Relaxed crystal structures

HgSi6O12 (Cmc21), relaxed in r2SCAN:
{"group": "Cmc2_1", "cell": {"a": 14.027, "b": 17.315, "c": 5.038}, "sites": [["Hg", "4a", 0, 0.0632, 0.7994], ["Si", "8b", 0.2956, 0.0487, 0.2772], ["Si", "8b", 0.206, 0.2113, 0.2774], ["Si", "4a", 0, 0.2742, 0.25], ["Si", "4a", 0, 0.3785, 0.7502], ["O", "8b", 0.2712, 0.0205, 0.9802], ["O", "8b", 0.2316, 0.123, 0.3478], ["O", "8b", 0.4073, 0.0693, 0.304], ["O", "8b", 0.2592, 0.2693, 0.4796], ["O", "8b", 0.0925, 0.2216, 0.3021], ["O", "4a", 0, 0.348, 0.4472], ["O", "4a", 0, 0.3048, 0.9473]]}

CdSi12O24 (Pm), relaxed in r2SCAN:
{"group": "Pm", "cell": {"a": 5.043, "b": 16.816, "c": 7.435, "beta": 109.8}, "sites": [["Cd", "1a", 0.7277, 0, 0.4256], ["Si", "2c", 0.0386, 0.1592, 0.0645], ["Si", "2c", 0.9751, 0.3403, 0.9407], ["Si", "2c", 0.2325, 0.1971, 0.4904], ["Si", "2c", 0.7449, 0.3051, 0.5152], ["Si", "2c", 0.436, 0.0925, 0.8677], ["Si", "2c", 0.5692, 0.4074, 0.1366], ["O", "2c", 0.0668, 0.2495, 0], ["O", "1a", 0.4976, 0, 0.8446], ["O", "1b", 0.651, 0.5, 0.1514], ["O", "2c", 0.1948, 0.1515, 0.2922], ["O", "2c", 0.9045, 0.3503, 0.7137], ["O", "2c", 0.353, 0.1345, 0.6616], ["O", "2c", 0.6952, 0.3686, 0.346], ["O", "2c", 0.1839, 0.1005, 0.9541], ["O", "2c", 0.2308, 0.3984, 0.054], ["O", "2c", 0.7121, 0.1355, 0.0124], ["O", "2c", 0.7, 0.3628, 0.9937], ["O", "2c", 0.9315, 0.2312, 0.4866], ["O", "2c", 0.4469, 0.271, 0.5176]]}

CdSi12O24 (Cm), relaxed in r2SCAN:
{"group": "Cm", "cell": {"a": 17.33, "b": 14.042, "c": 5.044, "beta": 90}, "sites": [["Cd", "2a", 0.0608, 0, 0.786], ["Si", "4b", 0.0488, 0.2959, 0.2772], ["Si", "4b", 0.9513, 0.296, 0.777], ["Si", "4b", 0.2113, 0.2061, 0.2773], ["Si", "4b", 0.7889, 0.206, 0.7773], ["Si", "2a", 0.274, 0, 0.2496], ["Si", "2a", 0.7262, 0, 0.7504], ["Si", "2a", 0.3781, 0, 0.7499], ["Si", "2a", 0.622, 0, 0.2508], ["O", "4b", 0.0203, 0.2721, 0.9806], ["O", "4b", 0.9799, 0.2718, 0.4807], ["O", "4b", 0.123, 0.2317, 0.3465], ["O", "4b", 0.877, 0.2319, 0.8466], ["O", "4b", 0.0698, 0.4075, 0.3042], ["O", "4b", 0.9304, 0.4075, 0.8034], ["O", "4b", 0.269, 0.259, 0.4805], ["O", "4b", 0.731, 0.2589, 0.9804], ["O", "4b", 0.2215, 0.0926, 0.3011], ["O", "4b", 0.7788, 0.0925, 0.8011], ["O", "2a", 0.3476, 0, 0.4473], ["O", "2a", 0.6528, 0, 0.9485], ["O", "2a", 0.3047, 0, 0.9472], ["O", "2a", 0.6955, 0, 0.4483]]}

Cu2SiO3 (P2221), relaxed in r2SCAN:
{"group": "P222_1", "cell": {"a": 5.843, "b": 7.217, "c": 4.582}, "sites": [["Cu", "2a", 0.3078, 0, 0], ["Cu", "2c", 0, 0.7672, 0.25], ["Si", "2d", 0.5, 0.6321, 0.25], ["O", "2b", 0.6097, 0.5, 0], ["O", "4e", 0.2951, 0.2416, 0.8819]]}

Cu2SiO3 (Pnma), relaxed in r2SCAN:
{"group": "Pnma", "cell": {"a": 5.044, "b": 10.818, "c": 5.23}, "sites": [["Cu", "8d", 0.2385, 0.0132, 0.1535], ["Si", "4c", 0.2142, 0.25, 0.5808], ["O", "4c", 0.4019, 0.25, 0.8365], ["O", "8d", 0.22, 0.6238, 0.9267]]}

Cu2Si7O15 (P21), relaxed in r2SCAN:
{"group": "P2_1", "cell": {"a": 5.469, "b": 4.951, "c": 22.409, "beta": 95.86}, "sites": [["Cu", "2a", 0.3119, 0.7455, 0.4999], ["Cu", "2a", 0.7864, 0.74, 0.4881], ["Si", "2a", 0.8367, 0.2489, 0.0057], ["Si", "2a", 0.5402, 0.9569, 0.0954], ["Si", "2a", 0.2406, 0.2517, 0.185], ["Si", "2a", 0.9165, 0.7462, 0.195], ["Si", "2a", 0.6212, 0.4642, 0.287], ["Si", "2a", 0.3207, 0.7846, 0.3732], ["Si", "2a", 0.9983, 0.2802, 0.3834], ["O", "2a", 0.9643, 0.5407, 0.0169], ["O", "2a", 0.3974, 0.7699, 0.0443], ["O", "2a", 0.7427, 0.1434, 0.0675], ["O", "2a", 0.3437, 0.147, 0.1243], ["O", "2a", 0.6783, 0.7653, 0.1463], ["O", "2a", 0.1144, 0.5422, 0.1708], ["O", "2a", 0.0405, 0.0404, 0.2062], ["O", "2a", 0.4632, 0.2813, 0.2377], ["O", "2a", 0.8318, 0.6294, 0.2568], ["O", "2a", 0.4488, 0.684, 0.3156], ["O", "2a", 0.7483, 0.2625, 0.3382], ["O", "2a", 0.2107, 0.0866, 0.3614], ["O", "2a", 0.0869, 0.5918, 0.3823], ["O", "2a", 0.5045, 0.7709, 0.4344], ["O", "2a", 0.9467, 0.2015, 0.4515]]}

Cu2Si7O15 (P21), relaxed in HSEsol:
{"group": "P2_1", "cell": {"a": 5.501, "b": 4.975, "c": 22.397, "beta": 96.18}, "sites": [["Cu", "2a", 0.3036, 0.7455, 0.5018], ["Cu", "2a", 0.7888, 0.7415, 0.4888], ["Si", "2a", 0.8366, 0.2502, 0.0047], ["Si", "2a", 0.542, 0.9666, 0.0958], ["Si", "2a", 0.2439, 0.2527, 0.1867], ["Si", "2a", 0.9199, 0.7465, 0.1948], ["Si", "2a", 0.6282, 0.4704, 0.2883], ["Si", "2a", 0.3291, 0.7821, 0.3759], ["Si", "2a", 1.0074, 0.2771, 0.3832], ["O", "2a", 0.9732, 0.5336, 0.0166], ["O", "2a", 0.3911, 0.7815, 0.0462], ["O", "2a", 0.7356, 0.1514, 0.0657], ["O", "2a", 0.3551, 0.1549, 0.127], ["O", "2a", 0.6876, 0.7762, 0.1453], ["O", "2a", 0.1083, 0.5341, 0.1715], ["O", "2a", 0.0535, 0.0323, 0.2067], ["O", "2a", 0.4588, 0.2943, 0.2404], ["O", "2a", 0.8288, 0.6353, 0.2559], ["O", "2a", 0.4695, 0.6874, 0.3205], ["O", "2a", 0.7622, 0.2642, 0.3369], ["O", "2a", 0.2162, 0.0791, 0.363], ["O", "2a", 0.1004, 0.5837, 0.3819], ["O", "2a", 0.5005, 0.7735, 0.4389], ["O", "2a", 0.9504, 0.2032, 0.4506]]}
